Relaxed structures: R-3m PtCoO2(01-12) on P42/mnm MgSb2O6(001)

5 cells of PtCoO2(01-12) on 4 of MgSb2O6(001), with [20-2-1] along [110]; the film is strained by +4.5% and −4.5% in the plane and +0.5% along its normal. The learned potential PET-MAD placed the film on the substrate, for up to three pairs of terminations. DFT then relaxed up to 6 Å on each side of the interface, with the rest of the substrate held and the rest of the film rigid, and the same atoms of each slab alone.

The interface (25 Co, 16 Mg, 146 O, 25 Pt and 32 Sb atoms), relaxed in r2SCAN+rVV10:
244
Lattice="4.6503 4.6503 0 -9.3006 9.3006 0 0 0 43.2" pbc="T T F"
O -1.277 3.37 6.847
O -5.927 8.02 6.847
O -1.277 8.02 6.847
O -5.927 12.67 6.847
O -3.37 5.928 6.85
O 1.28 5.928 6.85
O -8.02 10.578 6.85
O -3.37 10.578 6.85
Sb 0 0 7.286
Sb -4.65 4.65 7.286
Sb 0 4.65 7.286
Sb -4.65 9.3 7.286
Mg 2.325 2.324 8.461
Mg -2.326 6.974 8.461
Mg 2.324 6.974 8.461
Mg -2.326 11.624 8.461
O 0.914 3.735 8.762
O -0.915 5.564 8.762
O 3.736 5.564 8.762
O -3.736 8.385 8.762
O 0.914 8.385 8.762
O -5.565 10.214 8.762
O -0.915 10.214 8.762
O -3.736 13.035 8.762
O 1.405 1.403 10.259
O -1.405 3.246 10.258
O 3.245 3.246 10.258
Sb -4.649 4.649 10.298
Sb 0.001 4.649 10.298
O -3.246 6.054 10.259
O 1.405 6.054 10.259
O -6.056 7.896 10.258
O -1.405 7.896 10.258
Sb -9.299 9.299 10.298
Sb -4.649 9.299 10.298
O -3.246 10.704 10.259
O -0.921 0.924 11.763
Sb -2.325 2.325 11.757
Sb 2.326 2.325 11.757
O -3.727 3.727 11.764
O 0.923 3.727 11.764
O -5.571 5.574 11.763
O -0.921 5.574 11.763
Sb -6.975 6.975 11.757
Sb -2.325 6.975 11.757
O -8.377 8.378 11.764
O -3.727 8.378 11.764
O -5.571 10.225 11.763
Mg 0 0 13.326
O 1.437 1.437 13.326
O -1.437 3.213 13.326
O 3.213 3.213 13.326
Mg -4.65 4.65 13.326
Mg 0 4.65 13.326
O -3.213 6.087 13.326
O 1.437 6.087 13.326
O -6.087 7.864 13.326
O -1.437 7.864 13.326
Mg -4.65 9.301 13.326
O -3.213 10.737 13.326
O -0.921 0.921 14.912
Sb -2.325 2.325 14.877
Sb 2.325 2.325 14.877
O -3.729 3.729 14.912
O 0.921 3.729 14.912
O -5.571 5.571 14.912
O -0.921 5.571 14.912
Sb -6.975 6.975 14.877
Sb -2.325 6.975 14.877
O -8.38 8.38 14.912
O -3.729 8.38 14.912
O -5.571 10.221 14.912
Sb 0 0 16.403
O 1.404 1.404 16.368
O -1.404 3.246 16.368
O 3.246 3.246 16.368
Sb -4.65 4.65 16.403
Sb 0 4.65 16.403
O -3.246 6.055 16.368
O 1.404 6.055 16.368
O -6.055 7.896 16.368
O -1.404 7.896 16.368
Sb -4.65 9.301 16.403
O -3.246 10.705 16.368
O -0.888 0.888 17.953
Mg -2.325 2.325 17.953
Mg 2.325 2.325 17.953
O -3.762 3.762 17.953
O 0.888 3.762 17.953
O -5.539 5.539 17.953
O -0.888 5.539 17.953
Mg -6.975 6.975 17.953
Mg -2.325 6.975 17.953
O -8.412 8.412 17.953
O -3.762 8.412 17.953
O -5.539 10.189 17.953
O 1.327 1.461 19.509
Sb 0.008 4.646 19.517
Sb -4.639 4.664 19.506
Sb 4.631 4.652 19.533
O -3.223 6.043 19.545
O 1.437 6.033 19.544
O -5.988 7.838 19.482
O -1.415 7.929 19.516
Sb -4.647 9.294 19.515
O -3.262 10.694 19.475
O -6.047 12.537 19.508
O -1.401 3.256 19.557
Sb -2.34 11.637 20.91
O 0.982 3.783 21.041
O -0.832 5.662 21.006
Sb -2.295 7.015 21.013
Sb 2.328 6.962 21.048
O 0.868 8.313 20.992
O -8.312 8.43 20.953
O -3.732 8.382 21.032
O -5.653 10.133 20.971
O -0.967 10.183 21.016
Sb -6.977 11.598 20.96
O 3.718 5.555 21.083
O -3.367 10.773 22.341
O -1.36 3.368 22.398
O -3.259 6.008 22.392
O -6 12.428 22.425
O -6.112 7.821 22.54
O 1.41 1.411 22.574
Mg -0.014 9.156 22.613
Mg 0.083 4.815 22.651
O -1.501 7.77 22.691
O 1.541 6.268 22.794
Mg -4.538 9.143 22.866
Mg 4.404 4.807 23.063
Sb -2.56 11.614 23.898
Sb -6.827 11.527 23.999
Sb -2.558 6.581 24.143
Sb -2.039 2.914 24.186
O -3.482 4.519 24.32
O -5.364 10.358 24.325
O -4.247 7.58 24.406
O -3.791 12.94 24.445
O -0.913 4.562 24.505
O -0.404 1.752 24.556
O 2.942 4.009 24.627
O -2.745 9.881 24.624
O -6.485 7.294 25.83
O -7.463 10.244 25.815
O 0.94 3.542 25.931
O 0.031 6.353 25.863
O -0.893 9.043 25.912
Co -0.484 4.645 26.343
Co -7.982 8.409 26.305
Co 0.32 1.871 26.365
Co -1.439 7.341 26.391
Pt -4.711 7.885 26.449
Co -2.321 10.123 26.386
Pt 1.75 6.912 26.539
Pt -5.665 10.69 26.535
Pt 2.643 4.178 26.59
Pt -3.831 4.96 26.553
O -3.834 11.268 26.931
O -1.09 2.909 26.999
O 4.493 4.77 26.953
O -1.992 5.62 26.982
O -2.914 8.434 26.972
O 0.913 1.988 28.188
O -0.015 4.772 28.212
O -0.942 7.55 28.233
O -7.457 8.503 28.15
O -1.873 10.345 28.211
Co -8.918 9.563 28.742
Co -3.335 11.421 28.733
Co -0.551 3.05 28.767
Pt 1.763 5.354 28.816
Co -1.481 5.821 28.764
Pt -4.742 6.291 28.775
Pt 0.827 8.142 28.844
Co -2.41 8.616 28.766
Pt -5.663 9.058 28.756
Pt -6.596 11.864 28.789
O -1.089 1.31 29.331
O -2.025 4.096 29.344
O -2.953 6.885 29.325
O -3.882 9.678 29.319
O -4.805 12.475 29.319
O -0.035 3.211 30.574
O -0.968 6.002 30.574
O -1.898 8.792 30.572
O -8.406 9.722 30.561
O -2.828 11.583 30.558
Co -0.578 1.482 31.124
Pt 1.747 3.807 31.124
Co -1.508 4.272 31.124
Pt 0.817 6.597 31.124
Co -2.438 7.062 31.124
Pt -5.694 7.527 31.124
Pt -0.114 9.387 31.124
Co -3.368 9.852 31.124
Pt -6.624 10.317 31.124
Co -4.298 12.642 31.124
O -2.048 2.542 31.671
O 3.533 4.402 31.671
O -2.978 5.333 31.671
O -3.908 8.123 31.671
O -4.838 10.913 31.671
O -0.058 1.655 32.917
O -0.988 4.445 32.917
O -1.919 7.235 32.917
O -2.849 10.025 32.917
O -3.779 12.815 32.917
Pt 1.731 2.251 33.441
Pt 0.801 5.041 33.441
Pt -5.71 5.971 33.441
Pt -0.129 7.831 33.441
Pt -6.64 8.761 33.441
Co -1.522 2.717 33.483
Co 4.058 4.577 33.483
Co -2.452 5.507 33.483
Co -3.382 8.297 33.483
Co -4.312 11.087 33.483
O -2.994 3.777 34.019
O 2.586 5.637 34.019
O -3.924 6.567 34.019
O -4.854 9.357 34.019
O -5.784 12.147 34.019
O -0.085 0.096 35.293
O -1.015 2.886 35.293
O -1.945 5.676 35.293
O -2.875 8.466 35.293
O -3.805 11.257 35.293
Pt 0.808 3.497 35.744
Pt -0.122 6.287 35.744
Pt -6.633 7.217 35.744
Pt -1.052 9.077 35.744
Pt -7.563 10.007 35.744
Co -2.548 3.924 35.81
Co 3.032 5.784 35.81
Co -3.478 6.714 35.81
Co -4.408 9.504 35.81
Co -5.338 12.294 35.81
O 2.548 4.073 36.367
O -3.962 5.003 36.367
O 1.618 6.864 36.367
O -4.892 7.794 36.367
O -5.822 10.584 36.367

The strained slab of R-3m PtCoO2(01-12) alone (25 Co, 50 O and 25 Pt atoms), relaxed in r2SCAN+rVV10:
100
Lattice="4.6503 4.6503 0 -9.3006 9.3006 0 0 0 24" pbc="T T F"
O 1.002 3.561 6.736
O 0.072 6.351 6.737
O -6.438 7.281 6.736
O -0.858 9.142 6.736
O -7.368 10.072 6.736
Co 0.519 1.85 7.294
Co -0.411 4.64 7.294
Co -1.341 7.43 7.294
Co -7.851 8.36 7.294
Co -2.271 10.22 7.294
Pt 2.744 4.142 7.37
Pt -3.767 5.072 7.37
Pt 1.814 6.932 7.37
Pt -4.697 7.862 7.37
Pt -5.627 10.652 7.37
O -0.082 0.099 7.83
O -1.012 2.889 7.83
O -1.942 5.68 7.83
O -2.873 8.47 7.83
O -3.802 11.26 7.83
O 0.952 1.994 9.099
O 0.022 4.784 9.099
O -0.908 7.574 9.099
O -7.418 8.505 9.099
O -1.839 10.364 9.099
Co -0.521 3.053 9.632
Co -1.452 5.843 9.632
Co -2.381 8.633 9.632
Co -8.892 9.563 9.632
Co -3.312 11.424 9.632
Pt 1.8 5.377 9.672
Pt -4.711 6.307 9.672
Pt 0.87 8.167 9.672
Pt -5.641 9.097 9.672
Pt -6.571 11.887 9.672
O -1.063 1.322 10.204
O -1.993 4.113 10.204
O -2.924 6.902 10.204
O -3.853 9.693 10.203
O -4.784 12.483 10.204
O -0.004 3.226 11.449
O -0.934 6.016 11.449
O -1.864 8.806 11.449
O -8.374 9.736 11.449
O -2.794 11.596 11.449
Co -0.543 1.496 12.002
Pt 1.781 3.821 12.001
Co -1.474 4.286 12.002
Pt -4.729 4.75 12.001
Pt 0.851 6.611 12.001
Co -2.404 7.076 12.002
Pt -5.659 7.541 12.001
Co -3.334 9.866 12.002
Pt -6.589 10.331 12.001
Co -4.264 12.656 12.002
O -2.013 2.556 12.548
O 3.567 4.417 12.548
O -2.943 5.347 12.548
O -3.873 8.137 12.548
O -4.803 10.927 12.548
O -0.024 1.669 13.795
O -0.954 4.459 13.795
O -1.884 7.249 13.795
O -2.814 10.039 13.795
O -3.744 12.829 13.795
Pt 1.765 2.265 14.319
Pt 0.835 5.055 14.319
Pt -5.675 5.985 14.319
Pt -0.095 7.845 14.319
Pt -6.605 8.775 14.319
Co -1.488 2.731 14.36
Co 4.092 4.591 14.36
Co -2.418 5.521 14.36
Co -3.348 8.311 14.36
Co -4.278 11.101 14.36
O -2.96 3.791 14.896
O 2.621 5.651 14.896
O -3.89 6.581 14.896
O -4.82 9.371 14.896
O -5.75 12.161 14.896
O -0.05 0.11 16.171
O -0.98 2.9 16.171
O -1.91 5.69 16.171
O -2.84 8.48 16.171
O -3.77 11.271 16.171
Pt 0.842 3.511 16.621
Pt -0.088 6.301 16.621
Pt -6.598 7.231 16.621
Pt -1.018 9.091 16.621
Pt -7.528 10.021 16.621
Co -2.514 3.938 16.688
Co 3.067 5.798 16.688
Co -3.444 6.728 16.688
Co -4.374 9.518 16.688
Co -5.304 12.308 16.688
O 2.583 4.087 17.245
O -3.928 5.018 17.245
O 1.653 6.878 17.245
O -4.858 7.808 17.245
O -5.788 10.598 17.245
